Relaxed surfaces of IrRu3 (P63/mmc)

Miller indices refer to the conventional cell with roughly a = 5.4 Å, c = 4.3 Å. A slab's termination, or an adsorbate's site, needn't be the most stable one. Unless it was free, the lattice is the bulk crystal's, which may come from another functional.

A (0001) slab (6 Ir and 18 Ru atoms), relaxed in r2SCAN:
24
Lattice="5.4254 0 0 -2.7127 4.6986 0 0 0 25.1315" pbc="T T F"
Ru 0 1.497 7.256
Ir 2.713 1.566 7.253
Ru -1.416 3.95 7.256
Ru 1.416 3.95 7.256
Ru 1.354 0.782 9.331
Ru 4.071 0.782 9.331
Ir 0 3.132 9.34
Ru 2.713 3.135 9.331
Ru 0 1.554 11.482
Ir 2.713 1.566 11.503
Ru -1.367 3.922 11.482
Ru 1.367 3.922 11.482
Ru 1.346 0.777 13.65
Ru 4.08 0.777 13.65
Ir 0 3.132 13.629
Ru 2.713 3.145 13.65
Ru 0 1.564 15.801
Ir 2.713 1.566 15.792
Ru -1.358 3.917 15.801
Ru 1.358 3.917 15.801
Ru 1.297 0.749 17.875
Ru 4.129 0.749 17.875
Ir 0 3.132 17.879
Ru 2.713 3.201 17.875

A (10-10) slab (6 Ir and 18 Ru atoms), relaxed in r2SCAN:
24
Lattice="4.2846 0 0 0 5.4254 0 0 0 26.9573" pbc="T T F"
Ru 3.213 1.336 7.348
Ru 3.213 4.089 7.348
Ru 1.071 0 7.99
Ir 1.071 2.713 7.976
Ir 3.213 0 9.581
Ru 3.213 2.713 9.564
Ru 1.071 1.37 10.333
Ru 1.071 4.055 10.333
Ru 3.213 1.368 11.913
Ru 3.213 4.058 11.913
Ir 1.071 0 12.674
Ru 1.071 2.713 12.685
Ru 3.213 0 14.273
Ir 3.213 2.713 14.284
Ru 1.071 1.345 15.044
Ru 1.071 4.08 15.044
Ru 3.213 1.343 16.625
Ru 3.213 4.083 16.625
Ru 1.071 0 17.393
Ir 1.071 2.713 17.377
Ir 3.213 0 18.981
Ru 3.213 2.713 18.968
Ru 1.071 1.377 19.609
Ru 1.071 4.049 19.609

A (10-11) slab (8 Ir and 24 Ru atoms), relaxed in r2SCAN:
32
Lattice="5.4254 0 0 2.7127 6.3588 0 0 0 26.5508" pbc="T T F"
Ru 4.103 4.174 7.353
Ru 6.747 4.174 7.353
Ir 2.713 6.179 8.317
Ru 5.425 6.169 8.295
Ru 5.425 2.465 8.742
Ir 2.713 2.443 8.788
Ru 4.078 4.468 9.817
Ru 6.773 4.468 9.817
Ru 1.371 0.72 10.381
Ru 4.054 0.72 10.381
Ru 2.713 2.715 11.434
Ir 5.425 2.732 11.413
Ru 5.425 5.339 11.95
Ir 2.713 5.323 11.964
Ru 1.36 1.005 13.028
Ru 4.066 1.005 13.028
Ru 4.066 3.599 13.523
Ru 6.785 3.599 13.523
Ru 2.713 5.624 14.601
Ir 5.425 5.64 14.587
Ru 2.713 1.889 15.117
Ir 5.425 1.873 15.138
Ru 4.054 3.885 16.17
Ru 6.797 3.885 16.17
Ru 1.348 0.137 16.734
Ru 4.078 0.137 16.734
Ru 5.425 2.139 17.809
Ir 2.713 2.161 17.762
Ir 5.425 4.784 18.234
Ru 2.713 4.795 18.256
Ru 1.322 0.43 19.198
Ru 4.103 0.43 19.198

A (20-21) slab (10 Ir and 30 Ru atoms), relaxed in r2SCAN:
40
Lattice="5.4254 0 0 2.7127 9.7728 0 0 0 23.0168" pbc="T T F"
Ir 2.713 0.198 7.321
Ru 5.426 0.187 7.307
Ru 4.092 5.08 7.321
Ru 6.76 5.08 7.321
Ru 1.349 2.404 7.594
Ru 4.075 2.404 7.595
Ir 2.712 7.29 7.605
Ru 5.425 7.3 7.597
Ru 5.425 3.966 9.245
Ir 2.713 3.962 9.274
Ru 4.075 8.846 9.272
Ru 6.775 8.847 9.272
Ru 2.713 1.328 9.608
Ir 5.426 1.324 9.605
Ru 4.079 6.207 9.59
Ru 6.772 6.207 9.59
Ru 1.365 2.801 11.338
Ru 4.06 2.801 11.338
Ir 2.713 7.693 11.337
Ru 5.426 7.704 11.319
Ru 1.365 0.195 11.679
Ru 4.06 0.195 11.679
Ru 2.712 5.064 11.698
Ir 5.425 5.076 11.679
Ru 2.713 1.668 13.409
Ir 5.425 1.672 13.412
Ru 4.059 6.561 13.427
Ru 6.791 6.561 13.427
Ru 1.363 3.922 13.745
Ru 4.063 3.922 13.745
Ir 5.426 8.807 13.743
Ru 2.713 8.803 13.772
Ru 1.35 0.592 15.422
Ru 4.076 0.592 15.422
Ru 2.713 5.469 15.42
Ir 5.426 5.479 15.411
Ir 2.713 2.798 15.696
Ru 5.425 2.809 15.709
Ru 4.046 7.689 15.696
Ru 6.804 7.688 15.695
